Relaxed structures: P21/c HfO2(11-1) on P21/c TaON(11-1)

1 cell of HfO2(11-1) on 1 of TaON(11-1), with [101] along [101]; the film is strained by −2.1% and −2.7% in the plane and +1.8% along its normal. The learned potential PET-MAD placed the film on the substrate, for up to three pairs of terminations. DFT then relaxed up to 6 Å on each side of the interface, with the rest of the substrate held and the rest of the film rigid, and the same atoms of each slab alone.

The interface (24 Hf, 24 N, 72 O and 24 Ta atoms), relaxed in r2SCAN+rVV10:
144
Lattice="6.5438 0 0 3.1038 6.3443 0 0 0 50.4" pbc="T T F"
O 4.089 2.143 6.759
N 1.186 1.317 7.057
N 5.754 4.385 7.101
O 5.665 0.135 7.516
Ta 5.869 2.36 7.526
O 2.901 4.214 7.808
Ta 4.271 5.789 7.769
Ta 2.66 2.187 8.104
Ta 7.475 5.063 8.073
N 3.007 0.143 8.539
N 7.354 3.153 8.776
O 4.774 2.341 9.125
O 3.967 6.031 9.7
N 7.826 5.365 10.09
N 2.562 2.02 10.275
Ta 5.969 6.264 10.58
Ta 7.719 3.397 10.821
O 5.7 4.272 10.79
Ta 4.399 2.723 11.047
O 6.407 1.862 11.132
Ta 9.214 6.247 11.319
N 3.019 4.136 11.575
N 4.255 0.787 11.803
O 1.554 0.071 12.134
O 7.421 3.72 12.807
N 4.733 3.007 13.141
N 9.066 6.002 13.371
Ta 2.867 3.895 13.628
Ta 4.587 1.079 13.902
O 2.597 1.918 13.859
Ta 1.284 0.357 14.104
O 6.378 5.863 14.147
Ta 6.108 3.886 14.378
N 6.453 1.779 14.635
N 4.242 4.774 14.865
O 8.098 4.061 15.199
O 4.317 1.366 15.872
N 1.629 0.652 16.206
N 5.963 3.648 16.436
Ta 6.307 1.541 16.693
O 9.141 5.908 16.924
Ta 4.587 5.069 16.967
O 3.274 3.509 17.212
Ta 7.828 4.348 17.169
Ta 3.004 1.532 17.442
N 6.453 5.769 17.7
N 7.683 2.42 17.93
O 4.994 1.707 18.264
O 4.317 5.356 18.937
N 8.173 4.639 19.267
N 2.857 1.29 19.498
Ta 6.31 5.527 19.754
Ta 1.482 2.712 20.024
O 6.031 3.556 19.981
Ta 4.718 1.991 20.236
O 6.714 1.153 20.277
Ta 2.997 5.518 20.508
N 3.341 3.408 20.77
N 4.578 0.061 20.993
O 4.99 5.701 21.334
O 7.731 3.04 21.986
N 5.077 2.288 22.329
N 2.859 5.275 22.562
Ta 3.207 3.185 22.843
O 2.938 1.196 23.042
Ta 4.942 0.367 23.106
Ta 4.731 5.982 23.276
O 6.721 5.151 23.376
Ta 6.465 3.149 23.543
N 6.801 1.064 23.806
N 4.605 4.063 24.041
O 1.883 3.29 24.387
O 4.637 0.65 25.064
O 5.084 6.304 25.418
O 6.32 2.952 25.634
Hf 6.58 0.817 25.96
Hf 4.855 4.339 26.247
O 2.939 5.187 26.154
Hf 8.237 3.647 26.419
O 3.605 2.789 26.539
Hf 3.417 0.808 26.713
O 6.764 5.023 27.018
O 1.468 1.683 27.247
O 5.313 0.94 27.599
O 4.625 4.724 28.28
O 1.944 3.946 28.625
O 3.18 0.596 28.862
Hf 6.531 4.817 29.186
O 6.35 2.83 29.302
Hf 1.723 1.989 29.466
Hf 5.096 1.294 29.616
O 0.472 0.453 29.785
Hf 3.391 4.806 29.897
O 3.637 2.684 30.217
O 7.983 5.678 30.451
O 5.3 4.905 30.811
O 1.5 2.382 31.475
O 5.357 1.609 31.83
O 3.164 4.602 32.066
Hf 3.409 2.484 32.383
O 3.223 0.493 32.502
Hf 8.246 5.993 32.66
Hf 5.074 5.301 32.822
O 6.993 4.457 32.98
Hf 6.808 2.466 33.099
O 0.509 0.348 33.416
O 4.859 3.341 33.653
O 2.173 2.568 34.007
O 4.917 0.045 34.671
O 5.334 5.616 35.026
O 6.58 2.264 35.263
Hf 0.282 0.146 35.579
O 3.2 4.5 35.699
Hf 5.119 3.656 35.856
Hf 1.947 2.963 36.018
O 3.866 2.12 36.177
Hf 3.68 0.129 36.295
O 7.029 4.355 36.612
O 1.732 1.004 36.849
O 5.589 0.231 37.203
O 4.893 4.052 37.867
O 2.207 3.278 38.222
O 6.555 6.267 38.457
Hf 6.801 4.158 38.761
O 6.612 2.181 38.95
Hf 1.988 1.305 39.069
Hf 5.348 0.643 39.236
O 3.815 6.112 39.337
Hf 3.666 4.11 39.496
O 3.875 2.007 39.826
O 8.245 4.99 40.06
O 5.578 4.36 40.43
O 1.756 1.554 41.104
O 5.561 0.869 41.396
O 3.429 3.856 41.615
Hf 8.542 5.274 42.129
Hf 3.619 1.77 42.169
Hf 5.316 4.57 42.422
O 7.269 3.78 42.57
O 6.672 6.12 42.609
Hf 7.116 1.732 42.723
O 3.702 5.918 43.113
O 5.175 2.678 43.221
O 2.297 1.909 43.625

The strained slab of P21/c HfO2(11-1) alone (24 Hf and 48 O atoms), relaxed in r2SCAN+rVV10:
72
Lattice="6.5438 0 0 3.1038 6.3443 0 0 0 32" pbc="T T F"
O 4.778 0.695 6.727
O 5.016 6.256 7.125
O 6.482 3.006 7.243
Hf 6.514 0.847 7.622
O 2.914 5.137 7.726
O 3.53 2.806 7.818
Hf 4.87 4.359 7.919
Hf 3.469 0.803 8.178
Hf 8.192 3.656 8.219
O 6.752 5.063 8.731
O 1.51 1.707 8.951
O 5.34 0.975 9.253
O 4.598 4.598 9.91
O 1.938 3.945 10.28
O 3.207 0.579 10.525
Hf 6.52 4.822 10.851
O 6.362 2.819 10.982
Hf 1.732 1.94 11.103
Hf 5.095 1.283 11.276
O 0.474 0.412 11.42
Hf 3.383 4.778 11.577
O 3.628 2.667 11.881
O 7.988 5.649 12.117
O 5.287 4.878 12.473
O 1.487 2.355 13.137
O 5.344 1.582 13.491
O 3.151 4.575 13.728
Hf 3.396 2.457 14.044
O 3.21 0.466 14.164
Hf 8.233 5.966 14.322
Hf 5.061 5.274 14.484
O 6.98 4.43 14.642
Hf 6.795 2.44 14.761
O 0.496 0.321 15.077
O 4.846 3.314 15.314
O 2.16 2.541 15.669
O 4.904 0.018 16.333
O 5.321 5.589 16.687
O 6.567 2.238 16.924
Hf 0.269 0.12 17.24
O 3.187 4.473 17.36
Hf 5.106 3.629 17.517
Hf 1.934 2.937 17.68
O 3.853 2.093 17.838
Hf 3.667 0.103 17.957
O 7.016 4.328 18.273
O 1.719 0.977 18.51
O 5.576 0.204 18.865
O 4.88 4.025 19.529
O 2.193 3.252 19.884
O 6.542 6.24 20.118
Hf 6.788 4.131 20.423
O 6.599 2.154 20.612
Hf 1.975 1.279 20.73
Hf 5.335 0.616 20.897
O 3.802 6.085 20.998
Hf 3.653 4.083 21.157
O 3.862 1.98 21.488
O 8.232 4.964 21.722
O 5.565 4.333 22.092
O 1.743 1.527 22.766
O 5.548 0.842 23.058
O 3.416 3.83 23.277
Hf 3.606 1.744 23.83
Hf 8.529 5.248 23.79
Hf 5.303 4.543 24.084
O 7.256 3.753 24.231
O 6.659 6.093 24.271
Hf 7.103 1.706 24.385
O 3.689 5.891 24.774
O 5.162 2.651 24.882
O 2.284 1.882 25.287
